Relaxed structures: Sc3AuO6

One point defect at a time was put into Sc3AuO6: O vacancy (next to 4 Sc); Au-on-Sc antisite (6-fold site). The perfect cell has 30 atoms. Its lattice was held, and the atoms relaxed.

Sc3AuO6 (P-1), relaxed in r2SCAN+D3(BJ):
{"group": "P-1", "cell": {"a": 3.261, "b": 5.274, "c": 6.756, "alpha": 88.46, "beta": 77.65, "gamma": 89.01}, "sites": [["Au", "1a", 0, 0, 0], ["O", "2i", 0.1253, 0.1982, 0.225], ["O", "2i", 0.1749, 0.6671, 0.1026], ["O", "2i", 0.4717, 0.2552, 0.5414], ["Sc", "1b", 0, 0, 0.5], ["Sc", "2i", 0.385, 0.5298, 0.7583]]}

A neutral O vacancy (next to 4 Sc) in Sc3AuO6 (P-1), 30-atom cell, relaxed in HSE06:
29
Lattice="-3.3799 -5.2559 0.0131 4.6734 0.1611 6.6311 -6.4237 5.2866 -0.0122" pbc="T T T"
Au -6.553 0.038 0.154
O -2.746 -1.829 0.475
O -5.786 -1.749 0.713
O -5.757 3.932 1.099
Sc -0.996 -2.575 1.362
O -2.508 0.996 1.441
Sc -4.096 2.532 1.613
O -5.869 1.17 1.656
Sc -4.143 -2.833 1.801
O -2.314 -3.775 2.203
Sc 0.601 -0.264 2.964
O -4.015 4.089 3.022
O -4.144 -1.27 3.075
O -1.081 -1.481 3.17
Sc -2.551 0.056 3.336
Sc -5.686 0.098 3.495
O -4.034 1.473 3.485
O -1.018 1.347 3.593
Sc -0.884 2.848 4.938
Sc -4.162 2.937 4.896
O 0.662 -0.854 5.019
O -2.48 4.028 4.978
O 0.356 -3.635 5.081
Sc -1.01 -2.14 5.225
O -2.654 -0.807 5.253
O 0.737 1.947 5.972
O -2.481 1.915 6.077
Au 1.388 0.161 6.542
Au 1.179 -4.846 6.578

A neutral O vacancy (next to 4 Sc) in Sc3AuO6 (P-1), 30-atom cell, relaxed in PBEsol:
29
Lattice="-3.3729 -5.2522 0.0044 4.6756 0.1642 6.5978 -6.4076 5.281 -0.0228" pbc="T T T"
Au -6.538 0.034 0.137
O -2.744 -1.848 0.458
O -5.763 -1.76 0.696
O -5.725 3.947 1.074
Sc -0.989 -2.559 1.337
O -2.486 1.008 1.429
O -5.841 1.183 1.631
Sc -4.079 2.53 1.591
Sc -4.132 -2.847 1.768
O -2.276 -3.749 2.223
Sc 0.611 -0.254 2.941
O -4.137 -1.271 3.043
O -3.99 4.082 3
O -1.071 -1.471 3.143
Sc -2.539 0.053 3.308
Sc -5.666 0.097 3.463
O -4.025 1.469 3.451
O -1.004 1.338 3.569
Sc -0.871 2.849 4.9
Sc -4.152 2.932 4.86
O 0.656 -0.861 4.982
O -2.471 4.032 4.969
O 0.366 -3.64 5.067
Sc -1.005 -2.143 5.178
O -2.664 -0.821 5.21
O 0.742 1.959 5.943
O -2.466 1.924 6.016
Au 1.184 -4.845 6.548
Au 1.396 0.162 6.501

A neutral O vacancy (next to 4 Sc) in Sc3AuO6 (P-1), 30-atom cell, relaxed in r2SCAN:
29
Lattice="-3.3823 -5.2727 0.007 4.6928 0.159 6.6381 -6.4333 5.3066 -0.0263" pbc="T T T"
Au -6.56 0.039 0.139
O -2.747 -1.85 0.465
O -5.781 -1.763 0.697
O -5.75 3.959 1.074
Sc -0.987 -2.577 1.355
O -2.5 1.007 1.439
O -5.862 1.187 1.644
Sc -4.093 2.541 1.6
Sc -4.142 -2.852 1.785
O -2.289 -3.778 2.222
Sc 0.613 -0.26 2.963
O -4.008 4.103 3.01
O -4.147 -1.274 3.058
O -1.075 -1.48 3.161
Sc -2.549 0.055 3.33
Sc -5.688 0.1 3.482
O -4.034 1.479 3.479
O -1.01 1.345 3.594
Sc -4.164 2.946 4.89
Sc -0.878 2.859 4.933
O 0.662 -0.866 5.014
O -2.48 4.047 4.986
O 0.358 -3.655 5.088
Sc -1.009 -2.152 5.213
O -2.667 -0.819 5.243
O 0.741 1.958 5.978
O -2.476 1.926 6.061
Au 1.4 0.157 6.543
Au 1.193 -4.861 6.585

A neutral O vacancy (next to 4 Sc) in Sc3AuO6 (P-1), 30-atom cell, relaxed in r2SCAN+D3(BJ):
29
Lattice="-3.3705 -5.2609 0.0033 4.6852 0.1575 6.6126 -6.4123 5.2957 -0.0346" pbc="T T T"
Au -6.539 0.037 0.129
O -2.737 -1.847 0.459
O -5.755 -1.76 0.685
O -5.718 3.949 1.056
Sc -0.977 -2.568 1.342
O -2.48 1.005 1.426
O -5.836 1.187 1.625
Sc -4.076 2.536 1.584
Sc -4.126 -2.849 1.769
O -2.267 -3.766 2.22
O -4.134 -1.272 3.037
Sc 0.616 -0.257 2.951
O -3.987 4.096 2.992
O -1.068 -1.475 3.141
Sc -2.538 0.055 3.311
Sc -5.67 0.101 3.459
O -4.017 1.476 3.456
O -0.999 1.338 3.579
Sc -4.149 2.94 4.864
Sc -0.872 2.856 4.911
O 0.659 -0.865 4.992
O -2.47 4.043 4.971
O 0.359 -3.649 5.066
Sc -1.005 -2.152 5.181
O -2.662 -0.822 5.216
O -2.468 1.917 6.024
O 0.741 1.952 5.954
Au 1.402 0.155 6.515
Au 1.206 -4.847 6.558

A neutral Au-on-Sc antisite (6-fold site) in Sc3AuO6 (P-1), 30-atom cell, relaxed in HSE06:
{"group": "P-1", "cell": {"a": 6.249, "b": 8.114, "c": 8.319, "alpha": 115.68, "beta": 96.71, "gamma": 109.06}, "sites": [["Au", "1c", 0, 0.5, 0], ["Au", "1f", 0.5, 0, 0.5], ["Au", "2i", 0.1635, 0.9922, 0.1602], ["O", "2i", 0.0289, 0.5439, 0.3367], ["O", "2i", 0.0303, 0.1082, 0.7022], ["O", "2i", 0.0758, 0.2186, 0.2662], ["O", "2i", 0.2442, 0.7577, 0.0447], ["O", "2i", 0.3009, 0.4616, 0.0531], ["O", "2i", 0.3136, 0.9167, 0.6487], ["O", "2i", 0.3679, 0.107, 0.0361], ["O", "2i", 0.3705, 0.5447, 0.6116], ["O", "2i", 0.4087, 0.2271, 0.6042], ["Sc", "2i", 0.0667, 0.2388, 0.5279], ["Sc", "2i", 0.264, 0.745, 0.7809], ["Sc", "2i", 0.329, 0.5004, 0.3384], ["Sc", "2i", 0.3881, 0.2327, 0.8642]]}

A neutral Au-on-Sc antisite (6-fold site) in Sc3AuO6 (P-1), 30-atom cell, relaxed in PBEsol:
{"group": "P-1", "cell": {"a": 6.242, "b": 8.088, "c": 8.303, "alpha": 115.81, "beta": 96.79, "gamma": 109.2}, "sites": [["Au", "1c", 0, 0.5, 0], ["Au", "1f", 0.5, 0, 0.5], ["Au", "2i", 0.1638, 0.9922, 0.1604], ["O", "2i", 0.0285, 0.543, 0.3359], ["O", "2i", 0.0308, 0.108, 0.7009], ["O", "2i", 0.0727, 0.219, 0.2645], ["O", "2i", 0.2494, 0.7591, 0.047], ["O", "2i", 0.3036, 0.4626, 0.0535], ["O", "2i", 0.3115, 0.9168, 0.649], ["O", "2i", 0.3686, 0.1061, 0.0341], ["O", "2i", 0.3704, 0.545, 0.6114], ["O", "2i", 0.4051, 0.2269, 0.6023], ["Sc", "2i", 0.0666, 0.2386, 0.5271], ["Sc", "2i", 0.2649, 0.7469, 0.7823], ["Sc", "2i", 0.3292, 0.501, 0.3387], ["Sc", "2i", 0.3886, 0.234, 0.864]]}

A neutral Au-on-Sc antisite (6-fold site) in Sc3AuO6 (P-1), 30-atom cell, relaxed in r2SCAN:
{"group": "P-1", "cell": {"a": 6.264, "b": 8.131, "c": 8.34, "alpha": 115.81, "beta": 96.84, "gamma": 109.1}, "sites": [["Au", "1c", 0, 0.5, 0], ["Au", "1f", 0.5, 0, 0.5], ["Au", "2i", 0.1637, 0.992, 0.1603], ["O", "2i", 0.028, 0.5432, 0.336], ["O", "2i", 0.03, 0.1079, 0.7008], ["O", "2i", 0.0741, 0.2191, 0.2653], ["O", "2i", 0.2485, 0.7584, 0.0464], ["O", "2i", 0.3028, 0.4614, 0.0538], ["O", "2i", 0.3124, 0.9169, 0.649], ["O", "2i", 0.3669, 0.1046, 0.0331], ["O", "2i", 0.3721, 0.547, 0.6126], ["O", "2i", 0.4063, 0.2273, 0.6028], ["Sc", "2i", 0.0661, 0.2386, 0.5272], ["Sc", "2i", 0.2656, 0.7474, 0.7829], ["Sc", "2i", 0.329, 0.5011, 0.3391], ["Sc", "2i", 0.3881, 0.2336, 0.8637]]}

A neutral Au-on-Sc antisite (6-fold site) in Sc3AuO6 (P-1), 30-atom cell, relaxed in r2SCAN+D3(BJ):
{"group": "P-1", "cell": {"a": 6.248, "b": 8.106, "c": 8.316, "alpha": 115.89, "beta": 96.91, "gamma": 109.13}, "sites": [["Au", "1c", 0, 0.5, 0], ["Au", "1f", 0.5, 0, 0.5], ["Au", "2i", 0.1638, 0.9919, 0.1604], ["O", "2i", 0.0276, 0.5428, 0.3352], ["O", "2i", 0.0293, 0.1077, 0.7002], ["O", "2i", 0.0731, 0.2187, 0.2643], ["O", "2i", 0.2499, 0.7588, 0.0475], ["O", "2i", 0.303, 0.4612, 0.0539], ["O", "2i", 0.3126, 0.9168, 0.6491], ["O", "2i", 0.3661, 0.1036, 0.032], ["O", "2i", 0.3723, 0.5474, 0.6128], ["O", "2i", 0.4054, 0.2271, 0.6022], ["Sc", "2i", 0.0661, 0.2386, 0.5269], ["Sc", "2i", 0.266, 0.7484, 0.7839], ["Sc", "2i", 0.329, 0.5012, 0.3391], ["Sc", "2i", 0.3883, 0.2339, 0.8635]]}
